Relaxed structures: P63mc BeO(10-10) on P42/mnm MgH2(110)

5 cells of BeO(10-10) on 3 of MgH2(110), with [2-423] along [1-11]; the film is strained by +1.4% and −4.9% in the plane and +0.8% along its normal. The learned potential PET-MAD placed the film on the substrate, for up to three pairs of terminations. DFT then relaxed up to 6 Å on each side of the interface, with the rest of the substrate held and the rest of the film rigid, and the same atoms of each slab alone.

The interface (70 Be, 72 H, 36 Mg and 70 O atoms), relaxed in r2SCAN+rVV10:
248
Lattice="2.9877 6.3181 0 -5.9754 6.3181 0 0 0 48" pbc="T T F"
H -5.964 6.309 6.954
H -2.976 6.309 6.954
H 0.012 6.309 6.954
Mg -4.472 6.31 8.05
Mg -1.484 6.31 8.05
Mg 1.504 6.31 8.05
H -1.49 1.965 8.185
H -1.491 4.335 8.164
H 1.497 4.335 8.164
H -4.478 8.283 8.185
H -1.49 8.283 8.185
H -1.491 10.653 8.164
Mg 0.005 3.152 8.412
Mg -2.983 9.47 8.412
Mg 0.005 9.47 8.412
H -2.987 6.309 9.467
H 0.001 6.309 9.467
H -2.987 12.627 9.467
H -2.986 3.158 10.254
H 0.001 3.158 10.254
H -2.986 9.476 10.254
Mg -2.986 6.312 11.383
Mg 0.002 6.312 11.383
Mg -2.986 12.63 11.383
Mg -1.494 3.153 11.489
H -4.481 5.068 11.457
H -1.493 5.068 11.457
H 1.495 5.068 11.457
H -4.481 7.557 11.451
H -1.493 7.557 11.451
H 1.495 7.557 11.451
Mg -4.482 9.471 11.489
Mg -1.494 9.471 11.489
H -2.988 3.159 12.666
H 0 3.159 12.666
H -2.988 9.477 12.666
H 0 0 13.359
H -2.988 6.318 13.359
H 0 6.318 13.359
H -1.494 1.926 14.592
Mg -2.988 3.159 14.592
Mg 0 3.159 14.592
H -1.494 4.392 14.592
H 1.494 4.392 14.592
Mg -4.482 6.318 14.592
Mg -1.494 6.318 14.592
Mg 1.494 6.318 14.592
H -4.482 8.244 14.592
H -1.494 8.244 14.592
Mg -2.988 9.477 14.592
H -1.494 10.71 14.592
H 0 0 15.825
H -2.988 6.318 15.825
H 0 6.318 15.825
H -2.988 3.159 16.518
H 0 3.159 16.518
H -2.988 9.477 16.518
Mg 0 0 17.751
Mg -1.494 3.159 17.751
Mg 1.494 3.159 17.751
H -4.482 5.085 17.751
H -1.494 5.085 17.751
H 1.494 5.085 17.751
Mg -2.988 6.318 17.751
Mg 0 6.318 17.751
H -4.482 7.551 17.751
H -1.494 7.551 17.751
H 1.494 7.551 17.751
Mg -1.494 9.477 17.751
H -2.988 3.159 18.985
H 0 3.159 18.985
H -2.988 9.477 18.985
H 0 0 19.677
H -2.988 6.318 19.677
H 0 6.318 19.677
Mg 0.003 3.163 20.816
Mg -4.514 6.306 20.809
Mg -1.465 6.327 20.806
H -1.521 8.252 20.85
H -1.535 4.368 20.947
Mg -0.039 9.437 20.887
Mg -2.939 9.511 20.884
H -1.461 10.698 20.857
H -4.441 8.274 20.963
H -1.511 1.888 21.055
H 1.531 4.429 21.066
Mg 1.505 6.325 21.661
H -2.99 6.339 21.945
H -5.655 6.087 22.376
H -0.318 6.547 22.368
H -0.006 3.203 22.629
H -0.262 9.5 22.93
H -2.695 9.405 22.976
H 1.231 5.194 23.484
H 1.782 7.484 23.511
Mg -1.527 3.004 23.659
Mg 1.539 3.342 23.65
Mg -3.038 6.403 23.692
H -1.742 4.941 23.799
H -4.37 7.745 23.819
Mg -0.178 5.898 24.362
Mg 0.071 0.316 24.487
Mg -1.439 9.382 24.587
H -4.275 5.577 24.82
H -1.703 7.18 24.8
H 0.001 3.281 24.885
H 0.32 8.352 24.941
H -3.324 10.78 24.895
O 1.426 6.502 26.193
Be 0.164 2.836 26.301
O -3.406 3.941 26.286
O -0.931 5.296 26.262
O -5.196 7.7 26.274
Be 0.738 7.941 26.311
O -2.7 8.994 26.284
Be -3.392 10.419 26.323
Be -4.038 5.362 26.355
Be -1.632 6.68 26.407
O -1.269 2.709 27.033
O 1.142 3.943 27.034
Be -1.944 4.173 26.961
Be 0.474 5.418 27.019
O -3.07 6.475 27.032
Be -3.756 7.938 26.974
Be -0.182 0.369 27.077
O -0.658 7.75 27.11
Be -1.342 9.206 27.126
O -2.474 11.543 27.086
O -0.384 0.803 28.629
Be -1.053 2.268 28.618
Be 1.347 3.509 28.614
O -2.157 4.592 28.595
O 0.247 5.847 28.613
Be -2.843 6.039 28.628
O -3.951 8.371 28.599
Be -2.247 11.1 28.648
Be -0.435 7.298 28.653
O -1.565 9.649 28.657
O -0.067 3.325 29.396
Be -3.13 3.528 29.402
Be -0.748 4.783 29.386
O -4.253 5.857 29.405
Be 1.639 6.043 29.407
O -1.862 7.11 29.404
Be -4.934 7.319 29.392
O 0.532 8.385 29.409
Be -2.551 8.568 29.402
O -3.658 10.903 29.408
Be 0.148 2.887 30.965
O -3.356 3.957 30.962
O -0.966 5.22 30.962
Be -4.035 5.414 30.965
O 1.424 6.484 30.962
Be -1.644 6.678 30.965
O -5.149 7.747 30.962
Be 0.746 7.942 30.965
O -2.759 9.011 30.962
Be -3.437 10.469 30.965
Be -0.151 0.359 31.747
Be -1.944 4.15 31.747
Be 0.446 5.414 31.747
Be -3.736 7.941 31.747
Be -1.346 9.205 31.747
O -1.264 2.693 31.75
O 1.126 3.957 31.75
O -3.056 6.484 31.75
O -0.666 7.748 31.75
O -2.459 11.539 31.75
O -0.369 0.797 33.309
Be -1.047 2.255 33.312
Be 1.343 3.519 33.312
O -2.161 4.588 33.309
O 0.229 5.852 33.309
Be -2.84 6.046 33.312
Be -0.449 7.31 33.312
O -3.954 8.379 33.309
O -1.564 9.643 33.309
Be -2.242 11.101 33.312
O -0.069 3.325 34.097
Be -3.139 3.518 34.094
Be -0.749 4.782 34.094
O -4.251 5.852 34.097
Be 1.642 6.046 34.094
O -1.861 7.116 34.097
Be -4.931 7.309 34.094
O 0.529 8.379 34.097
Be -2.541 8.573 34.094
O -3.654 10.907 34.097
Be 0.148 2.887 35.659
O -3.356 3.957 35.656
O -0.966 5.22 35.656
Be -4.035 5.414 35.659
O 1.424 6.484 35.656
Be -1.644 6.678 35.659
O -5.149 7.747 35.656
Be 0.746 7.942 35.659
O -2.759 9.011 35.656
Be -3.437 10.469 35.659
Be -0.151 0.359 36.441
O -1.264 2.693 36.444
O 1.126 3.957 36.444
Be -1.944 4.15 36.441
Be 0.446 5.414 36.441
O -3.056 6.484 36.444
O -0.666 7.748 36.444
Be -3.736 7.941 36.441
Be -1.346 9.205 36.441
O -2.459 11.539 36.444
O -0.371 0.801 37.999
Be -1.052 2.263 38.014
Be 1.339 3.526 38.014
O -2.164 4.592 37.999
O 0.226 5.856 37.999
Be -2.844 6.053 38.014
Be -0.454 7.317 38.014
O -3.956 8.383 37.999
O -1.566 9.647 37.999
Be -2.247 11.108 38.014
Be -3.134 3.508 38.739
Be -0.744 4.772 38.739
Be 1.646 6.035 38.739
Be -4.927 7.299 38.739
Be -2.537 8.563 38.739
O -0.071 3.327 38.78
O -4.253 5.854 38.78
O -1.863 7.118 38.78
O 0.527 8.381 38.78
O -3.656 10.909 38.78
Be 0.148 2.898 40.442
O -3.365 3.956 40.353
O -0.975 5.219 40.353
Be -4.034 5.425 40.442
O 1.416 6.483 40.353
Be -1.644 6.689 40.442
O -5.157 7.747 40.353
Be 0.746 7.952 40.442
O -2.767 9.01 40.353
Be -3.437 10.479 40.442
Be -0.097 0.246 40.86
Be -1.89 4.037 40.86
Be 0.5 5.3 40.86
Be -3.683 7.827 40.86
Be -1.293 9.091 40.86
O -1.268 2.705 41.106
O 1.123 3.968 41.106
O -3.06 6.496 41.106
O -0.67 7.759 41.106
O -2.463 11.55 41.106

The strained slab of P63mc BeO(10-10) alone (70 Be and 70 O atoms), relaxed in r2SCAN+rVV10:
140
Lattice="2.9877 6.3181 0 -5.9754 6.3181 0 0 0 28" pbc="T T F"
O -3.361 3.966 6.584
O -0.97 5.229 6.584
O 1.42 6.493 6.584
O -5.153 7.756 6.584
O -2.763 9.02 6.584
Be 0.201 2.768 6.823
Be -3.982 5.295 6.823
Be -1.592 6.559 6.823
Be 0.798 7.823 6.823
Be -3.385 10.35 6.823
Be -0.151 0.366 7.243
Be -1.944 4.157 7.243
Be 0.446 5.421 7.243
Be -3.736 7.948 7.243
Be -1.346 9.212 7.243
O -1.273 2.687 7.337
O 1.117 3.95 7.337
O -3.066 6.478 7.337
O -0.675 7.741 7.337
O -2.468 11.532 7.337
O -0.37 0.797 8.916
O -2.163 4.588 8.916
O 0.228 5.851 8.916
O -3.955 8.379 8.916
O -1.565 9.643 8.916
Be -1.047 2.243 8.955
Be 1.343 3.506 8.955
Be -2.84 6.034 8.955
Be -0.449 7.297 8.955
Be -2.242 11.088 8.955
O -0.074 3.323 9.7
Be -3.145 3.526 9.683
Be -0.755 4.789 9.683
O -4.257 5.85 9.7
Be 1.635 6.053 9.683
O -1.866 7.114 9.7
Be -4.938 7.316 9.683
O 0.524 8.378 9.7
Be -2.547 8.58 9.683
O -3.659 10.905 9.7
Be 0.146 2.884 11.262
O -3.358 3.954 11.26
O -0.968 5.217 11.26
Be -4.037 5.411 11.262
O 1.422 6.481 11.26
Be -1.647 6.675 11.262
O -5.151 7.744 11.26
Be 0.744 7.939 11.262
O -2.761 9.008 11.26
Be -3.439 10.466 11.262
Be -0.153 0.356 12.045
O -1.266 2.69 12.048
O 1.124 3.954 12.048
Be -1.946 4.147 12.045
Be 0.445 5.411 12.045
O -3.058 6.481 12.048
O -0.668 7.745 12.048
Be -3.738 7.938 12.045
Be -1.348 9.202 12.045
O -2.461 11.536 12.048
O -0.371 0.794 13.607
Be -1.049 2.252 13.61
Be 1.341 3.516 13.61
O -2.163 4.585 13.607
O 0.227 5.849 13.607
Be -2.842 6.043 13.61
Be -0.451 7.307 13.61
O -3.956 8.376 13.607
O -1.566 9.64 13.607
Be -2.244 11.098 13.61
O -0.071 3.322 14.395
Be -3.141 3.515 14.392
Be -0.751 4.779 14.392
O -4.253 5.849 14.395
Be 1.64 6.043 14.392
O -1.863 7.113 14.395
Be -4.933 7.306 14.392
O 0.527 8.377 14.395
Be -2.543 8.57 14.392
O -3.656 10.904 14.395
Be 0.146 2.884 15.957
O -3.358 3.954 15.954
O -0.968 5.217 15.954
Be -4.037 5.411 15.957
O 1.422 6.481 15.954
Be -1.647 6.675 15.957
O -5.151 7.744 15.954
Be 0.744 7.939 15.957
O -2.761 9.008 15.954
Be -3.439 10.466 15.957
Be -0.153 0.356 16.739
O -1.266 2.69 16.742
O 1.124 3.954 16.742
Be -1.946 4.147 16.739
Be 0.445 5.411 16.739
O -3.058 6.481 16.742
O -0.668 7.745 16.742
Be -3.738 7.938 16.739
Be -1.348 9.202 16.739
O -2.461 11.536 16.742
O -0.373 0.798 18.297
Be -1.054 2.26 18.312
Be 1.337 3.523 18.312
O -2.166 4.589 18.297
O 0.224 5.853 18.297
Be -2.846 6.05 18.312
Be -0.456 7.314 18.312
O -3.958 8.38 18.297
O -1.568 9.644 18.297
Be -2.249 11.105 18.312
Be -3.136 3.505 19.037
Be -0.746 4.769 19.037
Be 1.644 6.032 19.037
Be -4.929 7.296 19.037
Be -2.539 8.56 19.037
O -0.073 3.324 19.078
O -4.256 5.851 19.078
O -1.865 7.115 19.078
O 0.525 8.378 19.078
O -3.658 10.905 19.078
Be 0.146 2.895 20.74
O -3.367 3.953 20.651
O -0.977 5.216 20.651
Be -4.036 5.422 20.74
O 1.414 6.48 20.651
Be -1.646 6.686 20.74
O -5.159 7.744 20.651
Be 0.744 7.949 20.74
O -2.769 9.007 20.651
Be -3.439 10.476 20.74
Be -0.099 0.243 21.158
Be -1.892 4.034 21.158
Be 0.498 5.297 21.158
Be -3.685 7.824 21.158
Be -1.295 9.088 21.158
O -1.27 2.702 21.404
O 1.121 3.965 21.404
O -3.062 6.493 21.404
O -0.672 7.756 21.404
O -2.465 11.547 21.404
